Relaxed surfaces of LiSr2TaN3F (Pbca)

Miller indices refer to the conventional cell with roughly a = 5.6 Å, b = 15.9 Å, c = 10.8 Å. A slab's termination, or an adsorbate's site, needn't be the most stable one. Unless it was free, the lattice is the bulk crystal's, which may come from another functional.

A (010) slab (8 F, 8 Li, 24 N, 16 Sr and 8 Ta atoms), relaxed in r2SCAN:
64
Lattice="5.6257 0 0 0 10.7466 0 0 0 30.5729" pbc="T T F"
Li 1.716 1.61 7.697
Li 4.529 3.763 7.697
F 3.28 2.474 7.923
F 0.467 2.899 7.923
N 1.451 0 8.689
Sr 4.567 0.407 8.685
Sr 1.754 4.966 8.685
N 4.264 5.373 8.689
N 1.042 7.284 9.309
N 3.855 8.836 9.309
Ta 4.737 7.044 9.526
Ta 1.924 9.076 9.526
Sr 1.685 1.32 10.864
Sr 4.498 4.054 10.864
N 4.571 1.299 11.237
N 1.758 4.074 11.237
N 4.57 6.65 11.396
N 1.757 9.47 11.396
Sr 1.602 6.815 11.888
Sr 4.415 9.305 11.888
Ta 4.715 1.67 13.118
Ta 1.903 3.703 13.118
N 1.01 1.943 13.498
N 3.822 3.43 13.498
Sr 4.479 5.937 13.95
Sr 1.666 10.183 13.95
F 3.064 8.012 14.04
F 0.251 8.108 14.04
N 4.222 0.083 14.068
N 1.409 5.29 14.068
Li 1.66 7.148 14.962
Li 4.473 8.971 14.962
Li 1.153 1.775 15.611
Li 3.966 3.598 15.611
F 5.374 2.638 16.533
F 2.561 2.735 16.533
N 4.216 5.456 16.505
N 1.403 10.664 16.505
Sr 3.96 0.563 16.623
Sr 1.147 4.81 16.623
N 1.803 7.317 17.075
N 4.616 8.803 17.075
Ta 3.723 7.043 17.454
Ta 0.91 9.077 17.454
Sr 1.211 1.442 18.685
Sr 4.023 3.932 18.685
N 3.868 1.276 19.177
N 1.056 4.097 19.177
N 3.868 6.672 19.336
N 1.055 9.448 19.336
Sr 1.128 6.693 19.709
Sr 3.941 9.427 19.709
Ta 3.702 1.671 21.047
Ta 0.889 3.703 21.047
N 1.771 1.911 21.264
N 4.584 3.462 21.264
N 4.175 0 21.884
N 1.362 5.373 21.884
Sr 3.872 5.781 21.888
Sr 1.059 10.339 21.888
F 5.159 7.848 22.65
F 2.346 8.272 22.65
Li 1.097 6.983 22.876
Li 3.91 9.136 22.876

A (102) slab (24 F, 24 Li, 72 N, 48 Sr and 24 Ta atoms), relaxed in r2SCAN:
192
Lattice="15.5591 0 0 0 15.8691 0 0 0 27.3969" pbc="T T F"
Li 7.418 8.177 7.668
Li 15.198 15.627 7.668
N 15.271 1.993 7.825
N 7.492 5.942 7.825
Sr 8.122 3.523 7.889
Sr 0.343 4.412 7.889
F 5.746 8.751 7.965
F 13.525 15.053 7.965
Sr 4.18 3.466 8.143
Sr 11.96 4.468 8.143
Li 4.228 7.937 8.287
Li 12.008 15.867 8.287
N 11.989 1.943 8.572
N 4.209 5.992 8.572
N 8.838 1.156 9.019
N 1.058 6.778 9.019
N 8.717 9.099 8.988
N 0.937 14.705 8.988
Ta 13.923 2.174 9.156
Ta 6.144 5.761 9.156
Sr 1.533 1.185 9.253
Sr 9.312 6.75 9.253
F 4.12 1.403 9.515
N 6.214 3.817 9.497
N 2.217 3.984 9.506
N 9.997 3.95 9.506
N 13.993 4.117 9.497
F 11.9 6.532 9.515
Sr 1.263 9.418 9.465
Sr 9.042 14.386 9.465
Ta 10.381 2.063 9.705
Ta 2.602 5.872 9.705
F 3.616 8.912 9.818
F 11.396 14.891 9.818
Ta 13.045 10.192 9.881
Ta 5.265 13.612 9.881
N 1.597 11.804 10.216
N 9.377 11.999 10.216
Sr 6.612 1.299 10.252
Sr 14.392 6.635 10.252
Sr 6.278 9.346 10.276
Ta 9.551 10.117 10.35
Ta 1.771 13.687 10.35
Sr 14.058 14.458 10.276
N 5.584 11.903 10.424
N 13.364 11.901 10.424
N 14.47 9.232 10.647
N 6.691 14.572 10.647
N 14.632 1.272 10.713
N 6.853 6.662 10.713
N 11.487 9.62 10.858
N 3.707 14.184 10.858
Li 3.717 0.376 11.201
Li 11.497 7.559 11.201
F 2.062 1.334 11.628
N 10.925 1.773 11.613
N 3.145 6.161 11.613
F 9.842 6.6 11.628
Li 3.351 8.247 11.593
Li 11.13 15.557 11.593
Sr 3.884 3.448 11.671
Sr 0.131 3.451 11.699
Sr 7.91 4.484 11.699
Sr 11.664 4.486 11.671
Sr 3.584 11.289 11.833
Sr 11.363 12.515 11.833
Li 0.403 0.316 11.933
Li 8.183 7.618 11.933
N 8.435 9.679 11.937
N 0.655 14.125 11.937
F 1.714 9.188 11.951
Sr 15.358 11.402 11.985
Sr 7.579 12.402 11.985
F 9.494 14.616 11.951
Li 0.055 8.312 12.247
Li 7.835 15.491 12.247
N 7.841 1.705 12.464
N 0.061 6.229 12.464
N 4.789 1.161 12.743
N 12.569 6.774 12.743
N 4.782 9.117 12.738
N 12.562 14.686 12.738
Sr 13.136 1.324 12.876
Sr 5.356 6.611 12.876
Ta 9.701 2.089 13.14
Ta 1.922 5.846 13.14
N 5.883 3.956 13.344
N 13.662 3.978 13.344
Sr 12.646 9.316 13.252
Sr 4.866 14.488 13.252
N 2.087 3.976 13.49
N 9.867 3.958 13.49
F 0.082 1.336 13.617
Ta 6.254 2.094 13.575
Ta 14.034 5.84 13.575
F 7.862 6.599 13.617
F 15.12 9.27 13.78
Ta 8.948 10.029 13.822
Ta 1.169 13.775 13.822
F 7.34 14.533 13.78
N 5.335 11.893 13.907
N 13.115 11.911 13.907
Sr 2.557 1.381 14.145
Sr 10.336 6.554 14.145
N 1.54 11.913 14.053
N 9.32 11.891 14.053
Ta 5.501 10.023 14.257
Ta 13.28 13.78 14.257
Sr 2.066 9.258 14.521
Sr 9.846 14.545 14.521
N 10.42 1.183 14.659
N 2.64 6.752 14.659
N 10.413 9.095 14.654
N 2.633 14.708 14.654
N 7.362 9.64 14.933
N 15.141 14.164 14.933
Li 15.147 0.378 15.15
Li 7.367 7.557 15.15
F 13.488 1.254 15.446
Sr 15.403 3.467 15.412
Sr 7.624 4.467 15.412
F 5.708 6.681 15.446
N 6.768 1.744 15.459
N 14.547 6.19 15.459
Li 14.799 8.251 15.464
Li 7.02 15.553 15.464
Sr 11.618 3.355 15.564
Sr 3.839 4.58 15.564
Sr 11.318 11.383 15.726
Sr 15.071 11.386 15.698
Sr 3.539 12.421 15.726
Sr 7.292 12.418 15.698
Li 11.852 0.312 15.804
Li 4.072 7.622 15.804
F 13.14 9.269 15.769
N 4.278 9.708 15.784
N 12.057 14.096 15.784
F 5.36 14.535 15.769
Li 11.485 8.311 16.196
Li 3.706 15.493 16.196
N 3.715 1.685 16.539
N 11.495 6.249 16.539
N 0.732 1.297 16.75
N 8.511 6.638 16.75
N 0.57 9.207 16.684
N 8.35 14.597 16.684
Ta 5.651 2.182 17.047
N 1.839 3.966 16.973
N 9.618 3.968 16.973
Ta 13.431 5.752 17.047
Sr 8.924 1.411 17.121
Sr 1.144 6.523 17.121
Sr 8.59 9.234 17.144
Sr 0.81 14.57 17.144
N 13.605 3.87 17.181
N 5.826 4.065 17.181
Ta 2.157 2.258 17.516
Ta 9.937 5.677 17.516
F 11.586 0.978 17.579
F 3.807 6.957 17.579
Ta 4.821 9.997 17.692
Ta 12.6 13.806 17.692
Sr 13.939 1.483 17.932
Sr 6.16 6.451 17.932
F 11.082 9.337 17.882
N 8.988 11.752 17.9
N 5.206 11.885 17.891
N 12.985 11.919 17.891
N 1.209 12.052 17.9
F 3.303 14.466 17.882
Sr 13.669 9.119 18.143
Sr 5.89 14.684 18.143
Ta 1.279 10.108 18.241
Ta 9.059 13.695 18.241
N 6.485 1.164 18.409
N 14.265 6.77 18.409
N 6.365 9.091 18.378
N 14.144 14.713 18.378
N 3.214 9.877 18.825
N 10.993 13.926 18.825
Li 10.974 0.002 19.11
Li 3.194 7.932 19.11
Sr 11.022 11.401 19.254
Sr 3.243 12.403 19.254
F 9.457 0.816 19.432
F 1.677 7.118 19.432
Sr 7.08 11.457 19.508
Sr 14.859 12.346 19.508
N 15.49 9.928 19.572
N 7.71 13.876 19.572
Li 7.784 0.242 19.729
Li 0.004 7.692 19.729

A (101) slab (24 F, 24 Li, 72 N, 48 Sr and 24 Ta atoms), relaxed in r2SCAN:
192
Lattice="12.1301 0 0 0 15.8691 0 0 0 30.3257" pbc="T T F"
Ta 8.161 5.58 7.723
N 6.319 5.923 7.861
Li 1.661 7.428 8.189
N 8.548 3.887 8.398
Sr 2.128 4.361 8.378
N 1.557 1.903 8.533
Li 1.495 15.708 8.485
Sr 8.849 1.38 8.615
F 0.317 6.344 8.563
Ta 7.657 13.663 8.565
F 6.431 1.249 8.774
N 9.209 6.742 8.794
N 3.315 6.827 8.929
Sr 8.76 9.336 8.928
N 8.185 11.932 8.884
Sr 1.775 12.467 8.851
Sr 3.923 1.331 9.042
F 0.164 14.422 9.098
N 3.138 14.627 9.074
N 9.144 14.645 9.056
Li 11.087 7.609 9.227
Ta 4.946 5.808 9.258
F 6.24 9.361 9.282
N 11.367 9.68 9.372
N 4.36 4.006 9.493
Sr 3.865 9.285 9.532
Sr 10.692 4.597 9.614
N 3.984 11.876 9.915
Sr 10.44 12.471 9.919
Li 10.833 15.476 9.882
N 6.419 14.055 9.997
Ta 4.419 13.713 10.141
N 10.849 1.728 10.154
Ta 0.738 2.116 10.244
Li 6.53 0.315 10.357
Sr 6.828 3.445 10.482
N 0.965 3.997 10.621
Li 6.4 8.289 10.821
N 6.051 6.246 10.874
Sr 6.667 11.324 10.898
Sr 1.607 6.58 11.023
Ta 0.268 10.028 10.979
N 0.671 11.937 11.071
F 5.057 1.24 11.213
F 11.213 6.603 11.18
N 1.966 9.123 11.279
N 8.081 1.196 11.372
Sr 8.603 6.579 11.395
N 8.149 9.111 11.41
N 1.91 1.182 11.475
Sr 1.355 14.576 11.46
F 10.899 14.55 11.582
Ta 9.736 2.113 11.747
F 4.965 9.242 11.717
N 9.336 3.979 11.757
Sr 3.297 3.416 11.946
Sr 8.368 14.521 11.856
N 3.873 14.123 11.991
Li 3.648 0.35 12.097
Sr 3.064 11.349 12.321
N 9.038 11.928 12.265
Li 3.428 8.287 12.49
N 11.273 9.667 12.603
Ta 9.315 10.055 12.591
Ta 5.455 5.821 12.703
N 3.48 6.182 12.732
Li 11.298 7.576 12.828
N 5.767 3.963 13.002
Sr 11.628 4.508 13.122
Li 11.086 15.521 13.299
Sr 6.374 1.388 13.388
N 10.867 1.737 13.364
Sr 11.475 12.443 13.425
F 9.812 6.609 13.642
N 5.447 11.888 13.634
Ta 5.018 13.747 13.585
F 3.873 1.336 13.777
N 6.668 14.686 13.821
N 0.702 6.749 13.946
N 6.661 6.746 13.876
Sr 6.129 9.304 13.93
Sr 1.25 1.367 13.974
N 0.706 14.676 13.965
F 3.499 9.253 14.116
F 9.672 14.558 14.115
N 1.918 3.961 14.282
Ta 2.346 5.818 14.302
Sr 8.053 4.52 14.358
Sr 0.988 9.286 14.396
N 8.648 9.679 14.416
Li 8.424 7.575 14.491
Sr 7.905 12.47 14.69
N 1.63 11.898 14.798
Li 8.158 15.517 14.932
Ta 1.915 13.757 15.134
N 8.24 1.747 15.155
Ta 10.215 2.113 15.191
N 3.89 14.123 15.17
Li 3.972 0.352 15.394
N 10.5 3.971 15.528
Sr 4.226 3.399 15.636
Li 3.706 8.294 15.835
N 3.483 6.19 15.91
Sr 11.142 6.584 15.929
Ta 9.784 10.051 16.024
Sr 4.077 11.349 15.968
N 10.212 11.908 16.044
F 2.458 1.311 16.211
F 8.631 6.616 16.21
N 11.424 1.193 16.361
Sr 6.001 6.566 16.395
N 5.469 9.123 16.45
N 11.428 9.12 16.38
Sr 10.88 14.502 16.352
N 5.462 1.183 16.505
F 8.258 14.534 16.549
Ta 7.113 2.122 16.741
N 6.683 3.981 16.692
F 2.318 9.26 16.684
Sr 0.655 3.426 16.9
Sr 5.756 14.481 16.938
Li 1.044 0.348 17.026
N 1.264 14.132 16.961
Sr 0.502 11.361 17.204
N 6.363 11.906 17.324
Li 0.833 8.293 17.497
N 8.65 9.687 17.593
Ta 6.675 10.048 17.623
Ta 2.815 5.815 17.734
N 0.857 6.202 17.723
Li 8.702 7.582 17.836
Sr 9.066 4.52 18.004
N 3.092 3.941 18.06
Li 8.482 15.519 18.229
N 8.257 1.746 18.335
Sr 8.833 12.453 18.379
Sr 3.763 1.348 18.469
F 7.165 6.627 18.609
N 2.794 11.89 18.569
Ta 2.394 13.756 18.579
F 1.231 1.319 18.744
Sr 10.775 1.293 18.866
N 3.981 6.758 18.915
Sr 3.527 9.29 18.93
N 10.22 14.687 18.851
N 10.164 6.746 19.047
N 4.049 14.673 18.954
F 0.917 9.266 19.146
F 7.073 14.629 19.112
N 11.459 3.932 19.255
Ta 11.862 5.841 19.347
Sr 10.523 9.289 19.303
Sr 5.463 4.545 19.427
Li 5.73 7.58 19.504
N 6.079 9.623 19.452
N 11.165 11.872 19.705
Sr 5.303 12.424 19.844
Li 5.6 15.554 19.969
Ta 11.392 13.753 20.081
Ta 7.711 2.156 20.184
N 1.281 14.141 20.172
N 5.711 1.814 20.329
Li 1.297 0.393 20.444
Sr 1.69 3.398 20.407
N 8.146 3.994 20.411
Sr 1.438 11.273 20.712
Sr 8.265 6.584 20.794
N 7.771 11.863 20.832
N 0.763 6.189 20.954
F 5.89 6.508 21.044
Li 1.043 8.26 21.099
Ta 7.184 10.061 21.068
F 11.966 1.447 21.228
N 2.986 1.224 21.27
N 8.992 1.242 21.251
Sr 8.207 14.538 21.283
N 3.945 3.937 21.442
Sr 3.37 6.533 21.398
N 8.815 9.042 21.397
Sr 10.356 3.402 21.475
N 2.921 9.127 21.532
F 5.699 14.62 21.552
Sr 3.281 14.489 21.711
Li 10.635 0.161 21.841
Ta 4.473 2.207 21.761
F 11.813 9.525 21.762
N 10.573 13.966 21.793
Sr 10.002 11.508 21.948
N 3.582 11.982 21.928
Li 10.469 8.441 22.137
N 5.811 9.947 22.465
Ta 3.969 10.289 22.603

A (100) slab (16 F, 16 Li, 48 N, 32 Sr and 16 Ta atoms), relaxed in r2SCAN:
128
Lattice="10.7466 0 0 0 15.8691 0 0 0 27.1361" pbc="T T F"
F 2.594 1.478 7.864
F 7.968 6.456 7.864
Li 1.697 0.028 8.474
Li 7.071 7.907 8.474
Ta 9.107 2.151 8.755
Ta 3.734 5.784 8.755
Sr 4.679 1.305 9.039
Sr 10.052 6.63 9.039
N 9.585 3.894 9.144
N 4.212 4.04 9.144
N 7.255 9.797 9.072
N 1.882 14.007 9.072
N 10.53 1.107 9.335
Sr 1.506 3.21 9.28
Sr 6.879 4.725 9.28
N 5.157 6.827 9.335
N 10.628 9.077 9.459
N 5.255 14.727 9.459
N 7.358 1.806 9.584
N 1.985 6.128 9.584
Sr 1.33 11.411 9.616
Sr 6.703 12.392 9.616
Sr 4.904 9.428 9.735
Sr 10.278 14.376 9.735
Li 1.564 8.179 9.801
Li 6.937 15.625 9.801
Ta 8.993 10.061 9.894
N 4.044 11.861 9.896
N 9.417 11.943 9.896
Ta 3.62 13.743 9.894
F 2.819 1.507 10.644
F 8.192 6.427 10.644
F 2.592 9.182 10.924
F 7.965 14.622 10.924
Ta 7.097 2.144 11.579
Ta 1.724 5.791 11.579
N 1.314 3.95 11.78
N 6.687 3.985 11.78
Li 3.614 0.364 11.915
Sr 0.575 1.273 11.936
Sr 5.948 6.662 11.936
Li 8.988 7.571 11.915
N 8.758 9.644 11.854
N 3.385 14.16 11.854
Sr 4.034 3.42 11.979
Sr 9.407 4.515 11.979
N 5.526 1.197 12.086
N 0.152 6.737 12.086
N 5.382 9.137 12.249
N 0.009 14.667 12.249
Li 3.538 8.281 12.383
Sr 0.488 9.312 12.419
Sr 3.923 11.373 12.422
Sr 9.296 12.43 12.422
Sr 5.861 14.492 12.419
Li 8.911 15.523 12.383
N 8.831 1.777 12.5
N 3.458 6.158 12.5
N 1.255 11.878 12.536
N 6.628 11.925 12.536
Ta 7.013 10.058 12.696
Ta 1.64 13.746 12.696
F 2.687 1.299 13.36
F 8.06 6.635 13.36
F 2.687 9.234 13.776
F 8.06 14.57 13.776
Ta 9.107 2.123 14.44
Ta 3.733 5.812 14.44
N 4.119 3.944 14.6
N 9.492 3.991 14.6
N 7.289 9.711 14.636
N 1.915 14.093 14.636
Sr 4.885 1.377 14.717
Sr 1.451 3.439 14.714
Sr 6.824 4.496 14.714
Sr 10.259 6.557 14.717
Li 1.836 0.346 14.754
Li 7.209 7.588 14.754
N 10.738 1.202 14.887
N 5.365 6.732 14.887
N 10.594 9.132 15.05
N 5.221 14.672 15.05
Li 1.759 8.299 15.222
Sr 4.799 9.208 15.2
Sr 1.339 11.354 15.157
Sr 6.713 12.449 15.157
Sr 10.172 14.596 15.2
Li 7.132 15.505 15.222
N 7.362 1.709 15.282
N 1.989 6.225 15.282
N 4.059 11.885 15.357
N 9.433 11.919 15.357
Ta 9.023 10.078 15.558
Ta 3.65 13.725 15.558
F 2.782 1.247 16.212
F 8.155 6.688 16.212
F 2.555 9.442 16.492
F 7.928 14.362 16.492
Ta 7.127 2.126 17.242
N 1.329 3.926 17.24
N 6.702 4.008 17.24
Ta 1.753 5.809 17.242
Li 3.809 0.244 17.335
Li 9.183 7.691 17.335
Sr 0.469 1.493 17.401
Sr 5.842 6.441 17.401
Sr 4.043 3.477 17.52
Sr 9.416 4.458 17.52
N 8.762 9.741 17.553
N 3.389 14.063 17.553
N 5.492 1.142 17.677
N 0.119 6.793 17.677
N 5.59 9.042 17.801
N 0.216 14.762 17.801
Sr 3.868 11.144 17.856
Sr 9.241 12.659 17.856
N 6.535 11.829 17.992
N 1.161 11.975 17.992
N 8.865 1.862 18.064
N 3.492 6.072 18.064
Sr 0.694 9.239 18.097
Sr 6.068 14.564 18.097
Ta 7.013 10.085 18.381
Ta 1.639 13.718 18.381
Li 3.676 7.962 18.662
Li 9.049 15.841 18.662
F 2.779 9.413 19.272
F 8.152 14.391 19.272

A (021) slab (16 F, 16 Li, 48 N, 32 Sr and 16 Ta atoms), relaxed in r2SCAN with the first 44 atoms held:
128
Lattice="5.6257 0 0 0 26.7168 0 0 0 28.1007" pbc="T T F"
Ta 0.924 0.309 11.892
Ta 1.889 13.668 11.892
N 3.813 13.234 12.024
N 4.625 26.593 12.024
Ta 0.924 6.821 12.119
Ta 1.889 20.18 12.119
N 3.885 3.76 12.169
N 4.553 17.118 12.169
N 1.413 8.663 12.325
N 1.4 22.021 12.325
Sr 1.229 3.549 12.686
Li 1.161 10.651 12.739
Sr 1.584 16.908 12.686
Li 1.652 24.01 12.739
Sr 3.964 9.056 12.813
Sr 4.474 22.414 12.813
N 1.413 1.049 13.592
N 1.4 14.407 13.592
Sr 3.964 1.63 13.824
Li 3.974 12.11 13.816
Sr 4.474 14.989 13.824
Li 4.465 25.468 13.816
N 1.072 6.038 13.851
N 1.74 19.396 13.851
F 5.383 10.765 14.017
F 3.055 24.123 14.017
F 2.571 10.854 14.083
F 0.242 24.213 14.083
Sr 4.042 5.606 14.204
Sr 4.397 18.964 14.204
Sr 1.229 8.533 14.982
Sr 1.584 21.892 14.982
F 5.383 3.285 15.103
F 3.055 16.643 15.103
F 2.571 3.374 15.168
F 0.242 16.732 15.168
N 3.885 8.101 15.335
N 4.553 21.46 15.335
Li 1.161 2.029 15.37
Sr 1.151 12.509 15.362
Li 1.652 15.388 15.37
Sr 1.661 25.867 15.362
N 4.226 13.09 15.594
N 4.213 26.449 15.594
F 1.473 2.065 7.49
F 1.34 15.423 7.49
Sr 4.411 10.234 7.996
Sr 4.028 23.592 7.996
Sr 1.297 0.065 8.563
Sr 1.516 13.423 8.563
F 3.049 8.258 8.694
F 5.389 21.617 8.694
F 0.297 8.297 8.764
F 2.516 21.655 8.764
Sr 1.078 3.886 8.924
N 4.613 12.68 8.908
Sr 1.735 17.245 8.924
N 3.826 26.038 8.908
Li 1.723 7.063 9.096
Li 1.09 20.421 9.096
N 4.267 4.294 9.296
N 4.172 17.652 9.296
Li 4.485 8.074 9.979
Li 3.954 21.433 9.979
Sr 3.995 1.986 10.211
Sr 1.66 9.782 10.173
Sr 4.444 15.344 10.211
Sr 1.153 23.14 10.173
N 4.237 10.184 10.476
N 4.201 23.542 10.476
N 1.079 1.713 10.573
N 1.734 15.071 10.573
N 1.816 5.69 10.689
Ta 4.716 12.026 10.695
N 0.997 19.049 10.689
Ta 3.722 25.385 10.695
Ta 3.744 5.171 10.884
Ta 4.695 18.53 10.884
N 1.01 12.026 11.149
N 1.803 25.384 11.149
N 4.643 6.821 11.639
N 3.796 20.179 11.639
Sr 1.159 5.13 16.377
Sr 1.654 18.488 16.377
Sr 4.027 10.579 16.478
Sr 4.412 23.937 16.478
Li 4.105 3.518 16.673
Li 4.333 16.877 16.673
N 1.068 10.385 16.921
N 1.745 23.743 16.921
N 4.196 5.502 17.003
N 4.242 18.861 17.003
N 0.995 0.848 17.111
Ta 3.713 7.365 17.095
N 1.818 14.206 17.111
Ta 4.726 20.724 17.095
Ta 4.704 0.397 17.331
Ta 3.735 13.755 17.331
N 1.79 7.399 17.427
N 1.023 20.757 17.427
N 3.822 2.044 18.001
N 4.617 15.402 18.001
Ta 0.907 9.016 18.24
Ta 1.906 22.374 18.24
N 4.592 8.672 18.311
N 3.846 22.03 18.311
Ta 1.886 2.093 18.402
Ta 0.927 15.451 18.402
N 1.155 3.859 18.516
N 1.658 17.218 18.516
N 3.881 12.274 18.552
N 4.557 25.633 18.552
Li 5.243 5.073 18.775
Li 3.196 18.431 18.775
Li 2.759 4.955 18.957
Sr 1.143 12.268 19.047
Li 0.054 18.314 18.957
Sr 1.67 25.627 19.047
N 1.396 9.902 19.862
N 1.417 23.26 19.862
N 1.56 1.318 20.078
F 4.117 4.626 20.116
Sr 3.856 10.143 20.099
N 1.253 14.676 20.078
F 4.322 17.984 20.116
Sr 4.583 23.501 20.099
Sr 4.86 2.371 20.256
Sr 3.578 15.729 20.256

A (111) slab (24 F, 24 Li, 72 N, 48 Sr and 24 Ta atoms), relaxed in r2SCAN:
192
Lattice="12.1301 0 0 2.6091 16.6334 0 0 0 30.2348" pbc="T T F"
N 10.95 15.068 7.915
Ta 7.753 0.136 8.151
N 8.975 8.605 8.283
Sr 6.227 5.629 8.53
F 1.715 8.43 8.513
Li 1.506 1.743 8.573
Sr 4.054 9.142 8.641
Li 8.785 10.515 8.741
Sr 11.231 9.094 8.77
N 9.249 0.887 8.946
N 3.26 0.767 8.977
N 7.094 14.469 8.953
Sr 13.167 15.29 9.002
F 0.113 0.617 9.081
F 6.462 3.305 9.204
Sr 9.02 3.363 9.293
N 1.524 3.824 9.331
Sr 9.466 13.64 9.286
Ta 2.902 12.27 9.41
N 6.53 0.068 9.65
N 10.542 11.302 9.577
Sr 3.816 3.017 9.742
N 8.322 5.795 9.689
N 6.12 8.128 9.719
N 4.45 11.27 9.676
Ta 7.179 16.181 9.651
Sr 2.083 6.217 9.845
Ta 8.198 7.766 9.764
F 7.536 11.318 9.807
Li 10.867 1.321 10.096
Li 6.15 10.212 10.243
N 3.189 13.928 10.182
N 4.611 5.584 10.408
Li 1.701 9.241 10.4
N 13.743 11.294 10.472
Li 6.591 1.872 10.582
Sr 5.942 13.171 10.665
F 12.363 8.11 10.824
Ta 11.837 11.859 10.847
N 10.858 3.244 10.939
Ta 0.761 3.518 11.046
Sr 4.089 16.43 10.96
Ta 5.021 7.311 11.142
N 3.364 8.288 11.079
N 11.643 13.737 11.107
Sr 10.616 6.018 11.261
N 9.279 8.286 11.273
F 13.481 16.441 11.305
N 6.567 15.934 11.534
Sr 10.934 16.341 11.531
F 5.116 2.491 11.746
N 1.964 2.255 11.897
N 8.097 2.298 11.896
Sr 6.887 4.628 11.902
Sr 8.756 10.772 11.892
N 1.042 5.21 11.952
Li 11.016 8.918 12.028
F 6.153 10.551 12.108
Li 3.681 1.233 12.269
Sr 3.649 10.639 12.323
Sr 14.041 13.936 12.45
N 11.284 10.962 12.529
N 8.027 13.262 12.523
Ta 9.747 3.035 12.556
N 6.082 7.142 12.831
Ta 7.618 15.066 12.97
N 9.319 4.811 13.12
Sr 1.634 7.522 13.064
Li 11.101 0.211 13.185
Sr 3.264 4.155 13.168
F 11.258 7.473 13.381
Li 6.326 9.195 13.416
N 3.318 15.848 13.549
N 9.281 15.871 13.516
Sr 8.593 7.412 13.617
N 4.175 12.924 13.621
Sr 10.493 13.524 13.6
F 12.297 15.663 13.721
Sr 6.366 1.794 13.894
N 10.894 2.161 13.943
F 3.858 1.701 14.171
N 1.909 9.851 14.154
Ta 12.381 10.814 14.186
Sr 1.252 1.598 14.335
N 5.73 4.42 14.272
N 8.062 9.806 14.356
Sr 6.673 12.086 14.429
Ta 4.499 14.623 14.426
Ta 5.452 6.286 14.512
F 4.907 9.839 14.494
Sr 11.645 4.907 14.58
N 3.48 6.65 14.64
N 6.469 14.976 14.587
N 12.795 12.575 14.791
Li 10.807 16.349 14.787
Li 3.414 8.738 15.001
Li 11.325 7.896 15.234
Li 3.932 0.285 15.448
N 1.944 4.059 15.443
N 8.27 1.657 15.648
N 11.259 9.983 15.595
F 9.832 6.794 15.74
Ta 9.287 10.348 15.723
Sr 3.094 11.727 15.654
Ta 10.241 2.011 15.809
Sr 8.066 4.548 15.805
N 6.677 6.827 15.878
Sr 13.488 15.036 15.899
Ta 2.358 5.819 16.048
N 9.009 12.213 15.963
N 12.83 6.782 16.081
F 10.881 14.933 16.064
N 3.845 14.472 16.291
Sr 8.373 14.84 16.341
F 2.442 0.971 16.513
Sr 4.247 3.11 16.634
N 10.564 3.709 16.613
Sr 6.146 9.221 16.618
N 5.458 0.762 16.719
N 11.421 0.786 16.686
Li 8.413 7.438 16.818
F 3.482 9.16 16.854
N 5.42 11.823 17.115
Sr 11.475 12.478 17.067
Li 3.638 16.423 17.05
Sr 13.105 9.112 17.17
Ta 7.121 1.568 17.265
N 8.657 9.492 17.403
N 6.713 3.372 17.712
N 3.456 5.671 17.706
Ta 4.992 13.599 17.679
Sr 0.699 2.698 17.785
Sr 11.09 5.995 17.911
Li 11.059 15.4 17.965
F 8.586 6.082 18.127
Li 3.723 7.715 18.206
Sr 5.983 5.862 18.343
N 13.697 11.424 18.283
Sr 7.852 12.005 18.333
N 6.642 14.336 18.339
N 12.776 14.378 18.338
F 9.623 14.143 18.489
Sr 3.805 0.292 18.704
N 8.172 0.7 18.701
F 1.258 0.193 18.93
N 5.46 8.348 18.962
Sr 4.124 10.616 18.974
N 3.096 2.897 19.128
Ta 9.718 9.323 19.092
N 11.375 8.345 19.156
Ta 13.978 13.115 19.189
Sr 10.65 0.203 19.275
N 3.882 13.39 19.296
Ta 2.902 4.774 19.387
F 2.376 8.523 19.411
Sr 8.797 3.463 19.57
Li 8.148 14.761 19.652
N 0.996 5.339 19.763
Li 13.038 7.392 19.835
N 10.128 11.049 19.827
Li 8.589 6.421 19.992
N 11.55 2.706 20.053
Li 3.873 15.313 20.138
F 7.203 5.315 20.428
Sr 12.656 10.417 20.39
N 8.619 8.505 20.515
Ta 6.542 8.868 20.471
N 6.417 10.839 20.546
Sr 10.923 13.617 20.492
Ta 7.561 0.452 20.584
N 10.289 5.363 20.559
N 8.209 16.565 20.585
N 4.197 5.332 20.658
Ta 11.837 4.364 20.824
Sr 5.273 2.993 20.949
N 13.216 12.809 20.903
Sr 5.719 13.27 20.942
F 8.277 13.328 21.03
Sr 1.573 1.343 21.233
F 14.627 16.017 21.153
N 7.645 2.165 21.281
N 5.49 15.747 21.289
N 11.479 15.866 21.258
Li 5.954 6.118 21.493
Sr 3.509 7.54 21.465
Sr 10.685 7.492 21.594
F 13.025 8.204 21.722
Sr 8.512 11.004 21.704
Li 13.233 14.89 21.662
N 5.764 8.029 21.952
Ta 6.986 16.497 22.084
N 3.789 1.566 22.32
